Relaxed structures from a DFT study of thiophene adsorbed on fluorinated monoclinic HfO2(-111), with 18.3 F per nm²

They can include metastable forms and reference structures, such as a clean host or a free molecule. Learned potentials proposed many of the starting structures, and made any amorphous part.

A slab (C4F48H4Hf36O48S), relaxed in r2SCAN+rVV10 with the first 48 atoms held:
141
Lattice="11.8704 0 0 -4.9449 11.0328 0 0 0 32" pbc="T T F"
F 9.338 1.95 5.002
F 3.736 5.632 5
F -1.868 9.308 5
F 0.893 5.012 5.549
F 6.496 1.331 5.55
F 7.156 8.689 5.55
F 2.478 2.905 5.79
F 8.741 6.584 5.793
F 3.136 10.257 5.793
F -0.059 2.375 5.91
F 6.208 6.051 5.912
F 0.603 9.726 5.913
F 7.902 3.656 6.112
F 2.297 7.333 6.113
F -3.308 11.009 6.113
F 10.588 0.273 6.436
F 4.982 3.952 6.436
F -0.624 7.63 6.437
O 4.238 0.622 6.831
Hf 9.644 2.478 6.787
O -1.368 4.301 6.831
Hf 4.039 6.155 6.787
O 4.898 7.978 6.832
Hf -1.566 9.832 6.787
Hf 6.326 0.195 7.047
Hf 0.721 3.875 7.045
Hf 6.986 7.552 7.046
Hf 3.796 2.488 7.232
Hf -1.809 6.166 7.234
Hf 4.457 9.844 7.234
F 8.348 0.873 7.5
F 2.743 4.551 7.499
F -2.862 8.229 7.502
Hf 0.484 0.349 7.714
Hf 6.749 4.027 7.713
Hf 1.143 7.705 7.713
F 1.806 2.053 7.871
O 5.873 2.157 7.941
F 8.072 5.729 7.873
O 0.267 5.835 7.941
F 2.467 9.407 7.875
O 6.533 9.512 7.942
O -0.677 2.062 8.205
O 5.588 5.74 8.205
O -0.017 9.419 8.206
O 8.494 3.226 8.455
O 2.889 6.904 8.455
O -2.716 10.583 8.455
O 3.81 2.911 9.174
O -1.791 6.594 9.167
O 4.472 10.266 9.18
O 6.609 0.21 9.499
O 0.999 3.88 9.484
O 7.26 7.557 9.479
O 0.209 0.252 9.818
O 6.481 3.925 9.817
O 0.871 7.609 9.816
Hf 5.488 1.983 10.11
Hf -0.096 5.648 10.087
Hf 6.165 9.328 10.101
O 4.205 0.423 10.264
Hf -0.289 2.315 10.298
O -1.4 4.099 10.254
Hf 5.97 5.987 10.288
O 4.874 7.774 10.278
Hf 0.374 9.677 10.307
O 9.628 1.681 10.542
Hf 8.538 3.473 10.498
O 4.021 5.365 10.512
Hf 2.921 7.147 10.509
Hf -2.679 10.826 10.515
O -1.568 9.041 10.55
Hf 8.355 0.112 10.727
Hf 2.756 3.807 10.732
Hf -2.86 7.485 10.707
O 1.764 1.851 10.983
O 8.027 5.526 10.985
O 2.423 9.204 10.995
O 1.635 5.581 11.337
O -3.958 9.257 11.327
O 7.244 1.903 11.363
O -1.182 6.527 11.627
O 4.454 2.883 11.66
O 5.091 10.2 11.669
O -0.258 2.603 12.34
O 5.983 6.178 12.345
O 0.436 9.994 12.356
O 2.629 0.04 12.615
O 8.881 3.7 12.607
O 3.286 7.374 12.585
O -3.239 7.292 12.841
F 0.162 0.085 12.889
O 2.354 3.63 12.863
F 0.794 7.444 12.906
O 3.049 10.958 12.891
Hf 1.479 1.771 13.068
Hf 7.742 5.438 13.077
Hf 2.146 9.102 13.095
F 6.428 3.695 13.153
F -0.124 4.915 13.312
F 6.205 8.535 13.301
F 5.495 1.327 13.442
Hf 7.627 1.91 13.609
Hf -1.181 6.966 13.564
Hf 5.15 10.626 13.624
Hf 4.384 3.314 13.665
Hf 1.901 5.623 13.731
Hf -3.638 9.27 13.73
O 9.666 1.48 13.878
O -1.546 8.852 13.894
O 3.959 5.215 13.954
Hf 4.854 6.995 14.018
Hf -1.394 3.325 14.058
Hf -0.732 10.699 14.063
F 3.968 9.091 14.288
F 3.188 1.801 14.379
F -2.369 5.49 14.361
F 0.326 2.131 14.687
F 6.626 5.887 14.688
F 1.025 9.532 14.703
F 8.374 3.346 14.912
F 2.621 7.158 14.865
F 6.614 10.174 14.939
F -2.816 10.697 14.939
F 0.142 6.573 15.004
F 7.256 0.988 15.222
F 1.749 4.476 15.234
F 8.145 8.095 15.227
F 5.333 3.131 15.318
F -1.041 3.903 15.822
F 5.094 7.461 15.841
F 4.51 0.14 15.863
H 9.066 2.084 16.86
S 4.291 10.675 16.856
C 9.72 1.273 17.135
H 5.87 8.989 17.638
C 5.705 10.054 17.609
C 10.917 1.321 17.785
C 11.448 0.029 18.058
H -0.471 2.25 18.055
H -4.425 10.892 18.562

A slab (C4F48H4Hf36O48S), relaxed in r2SCAN+rVV10 with the first 48 atoms held:
141
Lattice="11.8704 0 0 -4.9449 11.0328 0 0 0 32" pbc="T T F"
F 9.338 1.95 5.002
F 3.736 5.632 5
F -1.868 9.308 5
F 0.893 5.012 5.549
F 6.496 1.331 5.55
F 7.156 8.689 5.55
F 2.478 2.905 5.79
F 8.741 6.584 5.793
F 3.136 10.257 5.793
F -0.059 2.375 5.91
F 6.208 6.051 5.912
F 0.603 9.726 5.913
F 7.902 3.656 6.112
F 2.297 7.333 6.113
F -3.308 11.009 6.113
F 10.588 0.273 6.436
F 4.982 3.952 6.436
F -0.624 7.63 6.437
O 4.238 0.622 6.831
Hf 9.644 2.478 6.787
O -1.368 4.301 6.831
Hf 4.039 6.155 6.787
O 4.898 7.978 6.832
Hf -1.566 9.832 6.787
Hf 6.326 0.195 7.047
Hf 0.721 3.875 7.045
Hf 6.986 7.552 7.046
Hf 3.796 2.488 7.232
Hf -1.809 6.166 7.234
Hf 4.457 9.844 7.234
F 8.348 0.873 7.5
F 2.743 4.551 7.499
F -2.862 8.229 7.502
Hf 0.484 0.349 7.714
Hf 6.749 4.027 7.713
Hf 1.143 7.705 7.713
F 1.806 2.053 7.871
O 5.873 2.157 7.941
F 8.072 5.729 7.873
O 0.267 5.835 7.941
F 2.467 9.407 7.875
O 6.533 9.512 7.942
O -0.677 2.062 8.205
O 5.588 5.74 8.205
O -0.017 9.419 8.206
O 8.494 3.226 8.455
O 2.889 6.904 8.455
O -2.716 10.583 8.455
O 3.811 2.91 9.181
O -1.795 6.587 9.175
O 4.476 10.274 9.166
O 6.6 0.204 9.48
O 1.004 3.887 9.502
O 7.265 7.558 9.486
O 0.212 0.254 9.818
O 6.474 3.929 9.818
O 0.876 7.602 9.817
Hf 5.503 1.974 10.104
Hf -0.119 5.66 10.112
Hf 6.17 9.326 10.087
O 4.214 0.419 10.277
Hf -0.285 2.321 10.31
O -1.4 4.099 10.267
Hf 5.975 5.992 10.297
O 4.864 7.777 10.251
Hf 0.365 9.665 10.288
Hf 8.531 3.47 10.514
O 4.022 5.358 10.542
Hf 2.933 7.151 10.494
O -1.584 9.043 10.512
Hf -2.684 10.826 10.511
O 9.643 1.685 10.552
Hf 8.35 0.129 10.706
Hf 2.753 3.785 10.732
Hf -2.848 7.485 10.732
O 1.762 1.849 10.999
O 8.03 5.527 10.981
O 2.422 9.205 10.98
O 7.252 1.901 11.329
O -3.97 9.259 11.341
O 1.639 5.579 11.365
O 5.082 10.201 11.627
O 4.43 2.841 11.678
O -1.152 6.564 11.658
O 6.009 6.284 12.337
O 0.38 9.855 12.344
O -0.22 2.64 12.359
O 2.63 0.025 12.584
O 8.888 3.714 12.617
O 3.269 7.381 12.6
O 3.027 10.968 12.841
F 0.131 0.088 12.907
O 2.391 3.597 12.9
F 6.424 3.757 12.901
O -3.253 7.305 12.863
Hf 1.49 1.742 13.104
Hf 7.739 5.449 13.065
Hf 2.135 9.116 13.074
F 0.816 7.374 13.165
F 5.548 1.183 13.316
F 6.14 8.592 13.317
F -0.122 5.012 13.433
Hf 4.488 3.271 13.642
Hf 2.026 5.594 13.59
Hf 5.081 10.644 13.563
Hf 7.579 1.915 13.726
Hf -1.228 6.993 13.668
Hf -3.705 9.302 13.726
O 9.669 1.499 13.881
O 4.063 5.165 13.853
O -1.654 8.897 13.947
Hf -0.749 10.673 14.022
Hf -1.39 3.347 14.057
Hf 4.864 7.01 14.057
F 3.312 1.735 14.314
F -2.423 5.474 14.379
F 3.902 9.157 14.363
F 0.356 2.169 14.706
F 6.583 5.791 14.685
F 1.029 9.568 14.686
F 8.408 3.332 14.948
F 2.77 7.014 14.902
F -3.009 10.848 14.854
F 5.966 2.818 14.958
F 6.39 10.252 15.011
F 7.503 0.741 15.225
F 1.611 4.684 15.2
F 8.003 8.155 15.228
F -0.308 6.817 15.334
F 5.199 7.506 15.843
F 4.409 0.047 15.852
F -1.079 3.812 15.863
S 3.761 3.705 16.721
H 1.393 3.124 16.936
C 2.376 2.833 17.267
C 4.837 2.734 17.65
H 5.9 2.905 17.604
C 2.743 1.868 18.151
C 4.15 1.812 18.373
H 2.031 1.215 18.636
H 4.629 1.103 19.033

A slab (C4F48H4Hf36O48S), relaxed in r2SCAN+rVV10 with the first 48 atoms held:
141
Lattice="11.8704 0 0 -4.9449 11.0328 0 0 0 32" pbc="T T F"
F 9.338 1.95 5.002
F 3.736 5.632 5
F -1.868 9.308 5
F 0.893 5.012 5.549
F 6.496 1.331 5.55
F 7.156 8.689 5.55
F 2.478 2.905 5.79
F 8.741 6.584 5.793
F 3.136 10.257 5.793
F -0.059 2.375 5.91
F 6.208 6.051 5.912
F 0.603 9.726 5.913
F 7.902 3.656 6.112
F 2.297 7.333 6.113
F -3.308 11.009 6.113
F 10.588 0.273 6.436
F 4.982 3.952 6.436
F -0.624 7.63 6.437
O 4.238 0.622 6.831
Hf 9.644 2.478 6.787
O -1.368 4.301 6.831
Hf 4.039 6.155 6.787
O 4.898 7.978 6.832
Hf -1.566 9.832 6.787
Hf 6.326 0.195 7.047
Hf 0.721 3.875 7.045
Hf 6.986 7.552 7.046
Hf 3.796 2.488 7.232
Hf -1.809 6.166 7.234
Hf 4.457 9.844 7.234
F 8.348 0.873 7.5
F 2.743 4.551 7.499
F -2.862 8.229 7.502
Hf 0.484 0.349 7.714
Hf 6.749 4.027 7.713
Hf 1.143 7.705 7.713
F 1.806 2.053 7.871
O 5.873 2.157 7.941
F 8.072 5.729 7.873
O 0.267 5.835 7.941
F 2.467 9.407 7.875
O 6.533 9.512 7.942
O -0.677 2.062 8.205
O 5.588 5.74 8.205
O -0.017 9.419 8.206
O 8.494 3.226 8.455
O 2.889 6.904 8.455
O -2.716 10.583 8.455
O 3.811 2.917 9.167
O -1.794 6.59 9.18
O 4.473 10.266 9.171
O 6.6 0.2 9.474
O 0.992 3.885 9.479
O 7.268 7.558 9.492
O 0.213 0.247 9.817
O 6.476 3.93 9.815
O 0.87 7.607 9.816
Hf 5.502 1.971 10.085
Hf -0.105 5.653 10.1
Hf 6.164 9.327 10.093
O 4.207 0.419 10.258
Hf -0.294 2.312 10.293
O -1.396 4.097 10.278
Hf 5.976 5.991 10.3
O 4.871 7.776 10.267
Hf 0.369 9.667 10.297
O 9.63 1.682 10.525
Hf 8.527 3.465 10.51
O 4.03 5.364 10.538
Hf 2.925 7.15 10.513
O -1.577 9.038 10.541
Hf -2.677 10.826 10.51
Hf 8.344 0.131 10.712
Hf 2.741 3.811 10.709
Hf -2.859 7.479 10.736
O 1.759 1.854 10.979
O 8.033 5.522 10.993
O 2.423 9.207 10.986
O 7.238 1.898 11.323
O 1.643 5.584 11.331
O -3.96 9.255 11.349
O 4.428 2.858 11.631
O 5.095 10.223 11.636
O -1.178 6.533 11.671
O -0.271 2.542 12.347
O 0.409 9.945 12.346
O 6.014 6.246 12.35
O 2.649 0.058 12.605
O 8.889 3.679 12.602
O 3.305 7.403 12.612
O 2.37 3.623 12.844
F 0.176 0.052 12.945
F 6.422 3.734 12.929
O -3.24 7.286 12.883
F 0.824 7.44 12.9
O 3.031 10.986 12.852
Hf 1.491 1.768 13.075
Hf 7.754 5.424 13.082
Hf 2.153 9.125 13.08
F 5.495 1.232 13.317
F -0.079 4.871 13.31
F 6.152 8.592 13.323
Hf 4.439 3.282 13.571
Hf -1.139 6.961 13.619
Hf 5.102 10.649 13.58
Hf 7.526 1.917 13.746
Hf 1.941 5.59 13.746
Hf -3.675 9.265 13.714
O 4.032 5.158 13.939
O -1.594 8.841 13.902
O 9.61 1.484 13.979
Hf -1.407 3.304 14.026
Hf 4.866 6.989 14.045
Hf -0.743 10.665 14.032
F -2.316 5.428 14.305
F 3.24 1.829 14.376
F 3.904 9.191 14.378
F 0.348 2.142 14.687
F 6.619 5.814 14.694
F 0.992 9.476 14.687
F 8.298 3.402 14.909
F 0.31 6.517 14.949
F 2.771 7.05 14.923
F -2.872 10.721 14.912
F 5.765 2.883 15.014
F 6.404 10.27 15.031
F 7.358 0.769 15.243
F 1.82 4.42 15.237
F 7.974 8.176 15.243
F 4.535 0.194 15.808
F -1.106 3.805 15.83
F 5.194 7.52 15.826
H -2.081 9.343 16.893
S -1.93 6.902 17.026
C -1.418 8.54 17.171
C -0.473 6.315 17.713
C -0.175 8.616 17.729
H -0.311 5.252 17.793
H 0.331 9.555 17.905
C 0.365 7.339 18.042
H 1.341 7.187 18.483

A slab (C4F48H4Hf36O48S), relaxed in r2SCAN+rVV10 with the first 48 atoms held:
141
Lattice="11.8704 0 0 -4.9449 11.0328 0 0 0 32" pbc="T T F"
F 9.338 1.95 5.002
F 3.736 5.632 5
F -1.868 9.308 5
F 0.893 5.012 5.549
F 6.496 1.331 5.55
F 7.156 8.689 5.55
F 2.478 2.905 5.79
F 8.741 6.584 5.793
F 3.136 10.257 5.793
F -0.059 2.375 5.91
F 6.208 6.051 5.912
F 0.603 9.726 5.913
F 7.902 3.656 6.112
F 2.297 7.333 6.113
F -3.308 11.009 6.113
F 10.588 0.273 6.436
F 4.982 3.952 6.436
F -0.624 7.63 6.437
O 4.238 0.622 6.831
Hf 9.644 2.478 6.787
O -1.368 4.301 6.831
Hf 4.039 6.155 6.787
O 4.898 7.978 6.832
Hf -1.566 9.832 6.787
Hf 6.326 0.195 7.047
Hf 0.721 3.875 7.045
Hf 6.986 7.552 7.046
Hf 3.796 2.488 7.232
Hf -1.809 6.166 7.234
Hf 4.457 9.844 7.234
F 8.348 0.873 7.5
F 2.743 4.551 7.499
F -2.862 8.229 7.502
Hf 0.484 0.349 7.714
Hf 6.749 4.027 7.713
Hf 1.143 7.705 7.713
F 1.806 2.053 7.871
O 5.873 2.157 7.941
F 8.072 5.729 7.873
O 0.267 5.835 7.941
F 2.467 9.407 7.875
O 6.533 9.512 7.942
O -0.677 2.062 8.205
O 5.588 5.74 8.205
O -0.017 9.419 8.206
O 8.494 3.226 8.455
O 2.889 6.904 8.455
O -2.716 10.583 8.455
O 3.811 2.91 9.179
O -1.794 6.588 9.175
O 4.474 10.272 9.167
O 6.6 0.202 9.48
O 1.004 3.887 9.498
O 7.264 7.557 9.485
O 0.211 0.254 9.817
O 6.474 3.929 9.817
O 0.876 7.603 9.817
Hf 5.504 1.973 10.101
Hf -0.118 5.66 10.111
Hf 6.169 9.326 10.087
O 4.214 0.419 10.278
Hf -0.287 2.321 10.307
O -1.4 4.1 10.263
Hf 5.976 5.992 10.298
O 4.865 7.776 10.255
Hf 0.365 9.665 10.289
Hf 8.53 3.471 10.515
O 4.023 5.359 10.541
Hf 2.932 7.15 10.497
O -1.584 9.042 10.512
Hf -2.684 10.824 10.51
O 9.642 1.686 10.55
Hf 8.35 0.13 10.707
Hf 2.751 3.789 10.727
Hf -2.85 7.484 10.733
O 1.763 1.849 10.995
O 8.029 5.528 10.983
O 2.421 9.203 10.985
O 7.252 1.901 11.327
O -3.971 9.258 11.338
O 1.639 5.58 11.363
O 5.083 10.204 11.627
O 4.431 2.845 11.67
O -1.152 6.56 11.66
O 6.007 6.28 12.341
O 0.378 9.855 12.346
O -0.224 2.639 12.355
O 2.624 0.017 12.585
O 8.893 3.717 12.615
O 3.275 7.376 12.607
O 3.027 10.969 12.841
F 0.134 0.088 12.907
O 2.389 3.602 12.893
F 6.427 3.761 12.891
O -3.252 7.307 12.863
Hf 1.485 1.747 13.094
Hf 7.743 5.448 13.069
Hf 2.137 9.115 13.077
F 0.822 7.372 13.155
F 5.545 1.179 13.302
F 6.141 8.592 13.313
F -0.111 5.005 13.443
Hf 4.49 3.27 13.627
Hf 2.023 5.588 13.607
Hf 5.084 10.643 13.564
Hf 7.573 1.914 13.73
Hf -1.222 6.991 13.666
Hf -3.704 9.3 13.731
O 9.665 1.497 13.893
O 4.061 5.158 13.88
O -1.647 8.892 13.953
Hf -0.752 10.672 14.017
Hf -1.392 3.344 14.064
Hf 4.871 7.003 14.058
F 3.308 1.732 14.285
F -2.418 5.478 14.379
F 3.897 9.166 14.362
F 0.365 2.177 14.702
F 6.59 5.807 14.688
F 1.021 9.565 14.688
F 5.955 2.817 14.941
F 8.395 3.341 14.939
F 2.769 7.025 14.911
F -2.984 10.834 14.866
F 6.407 10.25 15.004
F 7.487 0.739 15.227
F 1.647 4.67 15.222
F 8.013 8.153 15.233
F -0.276 6.81 15.321
F 4.434 0.106 15.841
F 5.223 7.577 15.823
F -1.096 3.816 15.863
S 3.619 3.322 16.837
H 3.442 5.763 16.866
C 4.092 4.95 17.146
H 5.189 1.631 17.629
C 5.021 2.695 17.61
C 5.274 4.994 17.82
C 5.805 3.7 18.089
H 5.748 5.92 18.114
H 6.736 3.527 18.61
